Relaxed surfaces of FrAt (Pm-3m)

Miller indices refer to the conventional cell with roughly a = 4.7 Å. A slab's termination, or an adsorbate's site, needn't be the most stable one. Unless it was free, the lattice is the bulk crystal's, which may come from another functional.

A (211) slab (8 At and 8 Fr atoms), relaxed in r2SCAN+rVV10:
16
Lattice="6.6603 0 0 0 8.1572 0 0 0 30.1587" pbc="T T F"
At 0 4.342 8.332
Fr 0 0.272 8.411
At 3.33 1.242 10.25
Fr 3.33 5.291 10.275
Fr 0 2.767 12.182
At 0 6.843 12.202
At 3.33 4.046 14.114
Fr 3.33 8.129 14.118
At 0 1.392 16.045
Fr 0 5.466 16.041
Fr 3.33 2.671 17.976
At 3.33 6.753 17.957
Fr 0 0.147 19.883
At 0 4.196 19.908
Fr 3.33 5.166 21.748
At 3.33 1.096 21.827

A (211) slab (16 At and 16 Fr atoms), relaxed in r2SCAN+rVV10:
32
Lattice="8.1572 0 0 0 13.3207 0 0 0 32.0814" pbc="T T F"
At 4.543 0 8.321
Fr 0.478 0 8.403
At 1.425 3.329 10.266
Fr 5.502 3.278 10.32
At 1.425 9.991 10.266
Fr 5.502 10.043 10.32
At 6.611 6.66 12.148
Fr 2.839 0 12.193
At 6.914 0 12.217
Fr 2.511 6.66 12.197
Fr 0.005 3.337 14.111
At 4.081 3.326 14.125
Fr 0.005 9.984 14.111
At 4.081 9.995 14.125
At 1.404 0 16.043
At 1.315 6.66 16.038
Fr 5.396 6.66 16.018
Fr 5.48 0 16.063
Fr 2.714 3.323 17.97
At 6.795 3.335 17.956
Fr 2.714 9.997 17.97
At 6.795 9.986 17.956
Fr 0.208 0 19.884
At 4.265 0 19.934
At 3.962 6.66 19.865
Fr 8.038 6.66 19.888
At 1.294 3.331 21.815
Fr 5.375 3.383 21.761
Fr 5.375 9.938 21.761
At 1.294 9.99 21.815
Fr 2.242 6.66 23.678
At 6.333 6.66 23.761

A (110) slab (5 At and 5 Fr atoms), relaxed in r2SCAN+rVV10:
10
Lattice="4.7096 0 0 0 6.6603 0 0 0 30.0207" pbc="T T F"
At 2.355 3.33 8.348
Fr 0 0 8.407
At 2.355 0 11.683
Fr 0 3.33 11.668
Fr 0 0 15.01
At 2.355 3.33 15.01
At 2.355 0 18.338
Fr 0 3.33 18.352
Fr 0 0 21.614
At 2.355 3.33 21.672

A (321) slab (12 At and 12 Fr atoms), relaxed in r2SCAN+rVV10:
24
Lattice="8.1572 0 0 2.7191 10.1738 0 0 0 30.5455" pbc="T T F"
At 7.152 10.16 8.321
Fr 3.078 10.128 8.401
At 4.098 6.533 9.601
Fr 8.169 6.577 9.679
At 1.208 2.913 10.829
Fr 5.26 2.897 10.865
Fr 5.496 9.443 12.111
At 9.572 9.445 12.135
Fr 2.717 5.808 13.373
At 6.788 5.818 13.39
At 4.052 2.178 14.641
Fr 8.131 2.187 14.63
At 4.106 8.722 15.905
Fr 8.183 8.714 15.915
At 1.369 5.083 17.156
Fr 5.44 5.093 17.172
Fr 2.661 1.458 18.435
At 6.743 1.455 18.411
Fr 2.897 8.003 19.681
At 6.949 7.988 19.717
Fr 8.145 4.324 20.867
At 4.059 4.368 20.944
Fr 5.079 0.772 22.145
At 1.005 0.741 22.225

A (221) slab (20 At and 20 Fr atoms), relaxed in r2SCAN+rVV10:
40
Lattice="10.5309 0 0 -4.2124 12.6371 0 0 0 32.3985" pbc="T T F"
At 1.053 0.33 8.366
Fr 2.081 3.967 9.151
Fr -0.115 10.719 9.162
At 2.915 7.967 9.802
At 5.319 1.786 9.92
Fr 4.321 11.948 10.551
Fr 6.229 5.615 10.754
At -1.05 3.304 11.482
At -3.097 9.366 11.461
Fr 2.088 0.693 12.244
Fr 0.045 7.042 12.449
At 1.07 10.902 13.04
At 3.167 4.551 13.069
Fr 6.347 2.093 13.812
Fr 4.206 8.446 13.794
At 5.275 12.272 14.589
At 7.34 5.975 14.654
Fr -0.009 3.507 15.405
Fr -2.111 9.829 15.414
At 3.144 1.047 16.156
At 1.069 7.378 16.242
Fr 4.222 4.918 16.993
Fr 2.111 11.233 16.984
At 7.403 2.449 17.744
At 5.255 8.79 17.809
Fr 8.397 6.332 18.586
Fr -4.206 12.616 18.604
At 1.046 3.874 19.329
At -1.07 10.16 19.359
Fr 4.168 1.383 19.95
Fr 2.125 7.732 20.155
At 5.262 5.121 20.917
At 3.097 11.696 20.937
Fr 8.514 2.81 21.644
Fr 6.21 9.114 21.848
At -1.107 6.639 22.479
At 1.298 0.458 22.597
Fr 2.131 4.458 23.247
Fr 0.115 10.342 23.237
At 3.159 8.095 24.033

A (111) slab (12 At and 12 Fr atoms), relaxed in r2SCAN+rVV10:
24
Lattice="6.6603 0 0 0 11.536 0 0 0 33.0144" pbc="T T F"
At 0 0.012 8.373
Fr 3.33 9.877 9.531
Fr 0 3.63 9.688
At 0 7.532 10.933
At 3.33 2.071 11.127
Fr 0 11.483 12.367
Fr 3.33 5.815 12.555
At 3.33 9.634 13.745
At 0 3.827 13.805
Fr 0 7.687 15.115
Fr 3.33 1.925 15.156
At 3.33 5.799 16.538
At 0 11.505 16.476
Fr 0 3.843 17.858
Fr 3.33 9.617 17.899
At 3.33 1.941 19.21
At 0 7.67 19.27
Fr 0 11.489 20.46
Fr 3.33 5.821 20.647
At 0 3.697 21.887
At 3.33 9.772 22.081
Fr 3.33 2.138 23.326
Fr 0 7.427 23.483
At 3.33 5.756 24.642

A (210) slab (14 At and 14 Fr atoms), relaxed in r2SCAN+rVV10:
28
Lattice="9.4191 0 0 0 10.5309 0 0 0 31.4433" pbc="T T F"
Fr 0 0.523 8.547
At 2.364 3.38 9.432
At 7.055 3.38 9.432
Fr 4.71 6.315 10.581
Fr 0 6.228 10.662
At 2.299 9.442 11.384
At 7.12 9.442 11.384
Fr 4.71 2.025 12.363
Fr 0 2.141 12.602
At 2.375 5.256 13.688
At 7.044 5.256 13.688
Fr 4.71 8.461 14.619
Fr 0 8.459 14.651
At 2.355 1.053 15.722
At 7.064 1.053 15.722
Fr 0 4.177 16.824
Fr 4.71 4.178 16.792
At 2.335 7.381 17.755
At 7.085 7.381 17.755
Fr 4.71 10.496 18.842
Fr 0 0.081 19.08
At 2.411 3.195 20.059
At 7.008 3.195 20.059
Fr 4.71 6.41 20.782
Fr 0 6.322 20.863
At 2.345 9.258 22.012
At 7.074 9.258 22.012
Fr 4.71 1.583 22.896

A (310) slab (22 At and 22 Fr atoms), relaxed in r2SCAN+rVV10:
44
Lattice="9.4191 0 0 0 14.8929 0 0 0 33.0822" pbc="T T F"
At 2.396 13.797 8.435
Fr 9.369 6.429 8.543
At 2.376 8.927 9.929
At 7.078 9.107 9.92
Fr 4.624 1.613 10.039
Fr 0.065 1.461 10.085
At 7.121 4.443 11.213
Fr 0.132 11.835 11.245
Fr 4.603 11.842 11.227
At 2.275 4.459 11.26
Fr 4.738 7.417 12.652
At 7.035 14.823 12.704
At 2.363 0.031 12.933
Fr 9.408 7.518 12.861
Fr 4.713 3.02 14.322
Fr 9.4 3.008 14.329
At 2.371 10.438 14.318
At 7.057 10.459 14.312
At 7.055 5.945 15.781
At 2.356 5.958 15.808
Fr 4.713 13.376 15.818
Fr 9.417 13.383 15.832
At 2.345 1.501 17.302
At 7.065 1.489 17.274
Fr 0.003 8.963 17.264
Fr 4.708 8.956 17.25
Fr 0.003 4.427 18.761
Fr 4.69 4.439 18.753
At 2.347 11.88 18.77
At 7.081 11.902 18.764
At 7.072 7.416 20.149
Fr 4.698 14.821 20.221
Fr 0.029 0.029 20.43
At 2.326 7.517 20.378
At 6.984 2.988 21.822
Fr 4.841 10.505 21.837
At 2.411 3.003 21.869
Fr 9.312 10.497 21.856
Fr 9.333 5.833 23.043
Fr 4.774 5.985 22.997
At 2.368 13.233 23.162
At 7.086 13.413 23.153
Fr 4.659 1.018 24.539
At 7.105 8.543 24.647

A (100) slab (6 At and 6 Fr atoms), relaxed in r2SCAN+rVV10:
12
Lattice="4.7096 0 0 0 9.4191 0 0 0 30.8287" pbc="T T F"
At 2.355 7.064 8.605
Fr 0 4.858 10.696
Fr 0 9.271 10.696
At 2.355 2.355 12.91
At 2.355 7.064 13.19
Fr 0 0 15.414
Fr 0 4.71 15.414
At 2.355 2.355 17.639
At 2.355 7.064 17.919
Fr 0 0.148 20.133
Fr 0 4.561 20.133
At 2.355 2.355 22.224

A (321) slab (24 At and 24 Fr atoms), relaxed in r2SCAN+rVV10:
48
Lattice="8.1572 0 0 -2.7191 20.3476 0 0 0 31.8042" pbc="T T F"
At 1.775 20.318 8.321
Fr -2.292 20.282 8.392
At 4.325 6.536 9.588
At -1.245 16.692 9.596
Fr 0.253 6.522 9.659
Fr 2.83 16.731 9.677
At 1.268 2.899 10.828
Fr 5.322 2.896 10.866
Fr -0.04 13.12 10.937
At 4.045 13.081 10.858
Fr 5.207 9.446 12.12
At 1.154 9.464 12.081
Fr 0.112 19.612 12.112
At 4.191 19.61 12.141
Fr 2.739 5.813 13.359
At 6.816 5.804 13.385
At 1.389 15.994 13.4
Fr 5.47 15.983 13.381
Fr -0.003 2.182 14.645
At 4.067 2.18 14.641
Fr 2.7 12.355 14.625
At -1.381 12.357 14.65
Fr -0.068 8.714 15.882
At 4.006 8.72 15.89
At -1.287 18.895 15.915
Fr 2.787 18.901 15.922
At 1.371 5.087 17.163
Fr 5.441 5.085 17.16
Fr 0.019 15.26 17.179
At 4.1 15.258 17.154
Fr 2.699 1.454 18.445
At 6.78 1.463 18.419
At 1.33 11.621 18.405
Fr 5.406 11.632 18.423
Fr 2.608 8.002 19.692
At 6.685 8.005 19.663
At 1.565 18.151 19.723
Fr 5.669 18.169 19.684
Fr 0.116 4.371 20.938
At -1.326 14.533 20.947
Fr 2.759 14.495 20.867
At 4.17 4.368 20.976
Fr 5.185 0.745 22.146
Fr -0.111 10.883 22.128
At 1.114 0.731 22.216
At 3.965 10.923 22.208
Fr 5.011 7.332 23.412
At 0.944 7.297 23.484

A (210) slab (14 At and 14 Fr atoms), relaxed in r2SCAN+rVV10:
28
Lattice="9.4191 0 0 0 10.5309 0 0 0 31.4433" pbc="T T F"
At 2.355 9.888 8.447
Fr 0.07 2.329 9.524
Fr 4.639 2.329 9.524
At 7.064 5.307 10.49
At 2.355 5.254 10.56
Fr 0.096 8.361 11.402
Fr 4.614 8.361 11.402
At 7.064 0.97 12.397
At 2.355 1.085 12.638
Fr 4.724 4.227 13.657
Fr 9.405 4.227 13.657
At 7.064 7.4 14.623
At 2.355 7.402 14.674
Fr 0 0 15.722
Fr 4.71 0 15.722
At 2.355 3.131 16.82
At 7.064 3.129 16.769
Fr 0.014 6.304 17.787
Fr 4.695 6.304 17.787
At 7.064 9.446 18.806
At 2.355 9.561 19.046
Fr 4.805 2.17 20.041
Fr 9.324 2.17 20.041
At 7.064 5.277 20.883
At 2.355 5.224 20.954
Fr 4.78 8.202 21.919
Fr 9.349 8.202 21.919
At 7.064 0.643 22.997

A (310) slab (11 At and 11 Fr atoms), relaxed in r2SCAN+rVV10:
22
Lattice="4.7096 0 0 0 14.8929 0 0 0 31.5929" pbc="T T F"
At 2.355 13.641 8.401
Fr 0 6.276 8.564
At 2.355 8.896 9.89
Fr 0 1.288 9.966
At 2.355 4.446 11.136
Fr 0 11.94 11.063
At 2.355 0.014 12.909
Fr 0 7.515 12.883
Fr 0 2.951 14.317
At 2.355 10.427 14.279
At 2.355 5.957 15.796
Fr 0 13.404 15.796
At 2.355 1.488 17.314
Fr 0 8.964 17.276
Fr 0 4.4 18.71
At 2.355 11.9 18.683
At 2.355 7.468 20.457
Fr 0 14.868 20.529
Fr 0 10.626 21.627
At 2.355 3.018 21.703
Fr 0 5.639 23.029
At 2.355 13.166 23.192

A (100) slab (6 At and 6 Fr atoms), relaxed in r2SCAN+rVV10:
12
Lattice="6.6603 0 0 0 6.6603 0 0 0 30.8287" pbc="T T F"
Fr 0 0 8.799
At 3.33 0 10.691
At 0 3.33 10.691
Fr 3.33 3.33 12.92
Fr 0 0 13.18
At 3.33 0 15.414
At 0 3.33 15.414
Fr 3.33 3.33 17.648
Fr 0 0 17.909
At 3.33 0 20.137
At 0 3.33 20.137
Fr 3.33 3.33 22.03

A (110) slab (7 At and 7 Fr atoms), relaxed in r2SCAN+rVV10 with the first 2 atoms held:
14
Lattice="4.7096 0 0 0 6.6603 0 0 0 36.681" pbc="T T F"
At 2.355 0 18.34
Fr 0 3.33 18.34
At 2.355 3.33 8.348
Fr 0 0 8.407
At 2.355 0 11.683
Fr 0 3.33 11.668
Fr 0 0 15.01
At 2.355 3.33 15.01
Fr 0 0 21.671
At 2.355 3.33 21.671
At 2.355 0 24.998
Fr 0 3.33 25.013
Fr 0 0 28.274
At 2.355 3.33 28.333
